Relaxed crystal structures

BaHSeI (C2/m), relaxed in r2SCAN:
{"group": "C2/m", "cell": {"a": 12.068, "b": 5.357, "c": 9.133, "beta": 104.12}, "sites": [["Ba", "4i", 0.1973, 0, 0.2413], ["H", "4i", 0.4854, 0, 0.6143], ["Se", "4i", 0.3613, 0, 0.5921], ["I", "4i", 0.1181, 0, 0.8427]]}

Ba2AsI (R-3m), relaxed in r2SCAN:
{"group": "R-3m", "cell": {"a": 4.842, "c": 24.971}, "sites": [["As", "3a", 0, 0, 0], ["I", "3b", 0, 0, 0.5], ["Ba", "6c", 0, 0, 0.2655]]}

Ba2BiI (R-3m), relaxed in r2SCAN:
{"group": "R-3m", "cell": {"a": 5.139, "c": 24.904}, "sites": [["Bi", "3a", 0, 0, 0], ["I", "3b", 0, 0, 0.5], ["Ba", "6c", 0, 0, 0.2601]]}

Rb3Ba2BiI4 (R-3m), relaxed in r2SCAN:
{"group": "R-3m", "cell": {"a": 5.17, "c": 63.793}, "sites": [["Bi", "3a", 0, 0, 0], ["Ba", "6c", 0, 0, 0.3049], ["I", "6c", 0, 0, 0.3982], ["Rb", "6c", 0, 0, 0.0988], ["I", "6c", 0, 0, 0.2006], ["Rb", "3b", 0, 0, 0.5]]}

K2BaSnTe4 (I-42m), relaxed in r2SCAN:
{"group": "I-42m", "cell": {"a": 8.524, "c": 8.407}, "sites": [["Sn", "2a", 0, 0, 0], ["Ba", "2b", 0, 0, 0.5], ["K", "4c", 0, 0.5, 0], ["Te", "8i", 0.1895, 0.1895, 0.1908]]}

RbI (P63/mmc), relaxed in r2SCAN:
{"group": "P6_3/mmc", "cell": {"a": 6.31, "c": 7.347}, "sites": [["Rb", "2c", "1/3", "2/3", 0.25], ["I", "2d", "1/3", "2/3", 0.75]]}

Rb3Ba2BiI4 (P63/mmc), relaxed in r2SCAN:
{"group": "P6_3/mmc", "cell": {"a": 5.106, "c": 44.015}, "sites": [["Bi", "2a", 0, 0, 0], ["Ba", "4f", "1/3", "2/3", 0.0417], ["I", "4f", "2/3", "1/3", 0.0952], ["Rb", "4e", 0, 0, 0.1468], ["I", "4f", "2/3", "1/3", 0.1984], ["Rb", "2c", "1/3", "2/3", 0.25]]}

Rb3Ba2BiI4 (P2/m), relaxed in r2SCAN:
{"group": "P2/m", "cell": {"a": 8.984, "b": 5.098, "c": 21.974, "beta": 97.82}, "sites": [["Bi", "1g", 0.5, 0, 0.5], ["Bi", "1f", 0, 0.5, 0.5], ["Ba", "2m", 0.1406, 0, 0.4161], ["Ba", "2n", 0.6401, 0.5, 0.4163], ["I", "2m", 0.7708, 0, 0.309], ["I", "2n", 0.273, 0.5, 0.309], ["Rb", "2m", 0.4092, 0, 0.2092], ["Rb", "2n", 0.9052, 0.5, 0.2086], ["I", "2m", 0.0456, 0, 0.1145], ["I", "2n", 0.5364, 0.5, 0.1004], ["Rb", "2m", 0.7182, 0, 0.0036]]}

Rb2NaBa2BiI4 (P2/m), relaxed in r2SCAN:
{"group": "P2/m", "cell": {"a": 8.95, "b": 5.114, "c": 21.17, "beta": 92.15}, "sites": [["Bi", "1g", 0.5, 0, 0.5], ["Bi", "1f", 0, 0.5, 0.5], ["Ba", "2m", 0.1603, 0, 0.4138], ["Ba", "2n", 0.6596, 0.5, 0.4137], ["I", "2m", 0.8128, 0, 0.3035], ["I", "2n", 0.3214, 0.5, 0.3031], ["Rb", "2m", 0.472, 0, 0.1964], ["Rb", "2n", 0.9788, 0.5, 0.2044], ["I", "2m", 0.1194, 0, 0.1], ["I", "2n", 0.651, 0.5, 0.0961], ["Na", "2m", 0.7952, 0, 0.0382]]}

Rb3Ba2BiI4 (P63/mmc), relaxed in r2SCAN:
{"group": "P6_3/mmc", "cell": {"a": 5.08, "c": 44.569}, "sites": [["Bi", "2a", 0, 0, 0], ["Ba", "4f", "1/3", "2/3", 0.0415], ["I", "4f", "2/3", "1/3", 0.0956], ["Rb", "4f", "1/3", "2/3", 0.1478], ["I", "4f", "2/3", "1/3", 0.1989], ["Rb", "2b", 0, 0, 0.25]]}
